Relaxed crystal structures

Sr2CuSi (R3m), relaxed in r2SCAN+rVV10:
{"group": "R3m", "cell": {"a": 4.215, "c": 24.457}, "sites": [["Sr", "3a", 0, 0, 0], ["Sr", "3a", 0, 0, 0.1699], ["Cu", "3a", 0, 0, 0.4182], ["Si", "3a", 0, 0, 0.7518]]}

HfBi (P4/nmm), relaxed in r2SCAN+rVV10:
{"group": "P4/nmm", "origin": 2, "cell": {"a": 3.788, "c": 7.276}, "sites": [["Hf", "2c", 0.25, 0.25, 0.119], ["Bi", "2c", 0.25, 0.25, 0.6939]]}

HfNiBi (F-43m), relaxed in r2SCAN+rVV10:
{"group": "F-43m", "cell": {"a": 6.188}, "sites": [["Hf", "4a", 0, 0, 0], ["Bi", "4b", 0.5, 0.5, 0.5], ["Ni", "4c", 0.25, 0.25, 0.25]]}
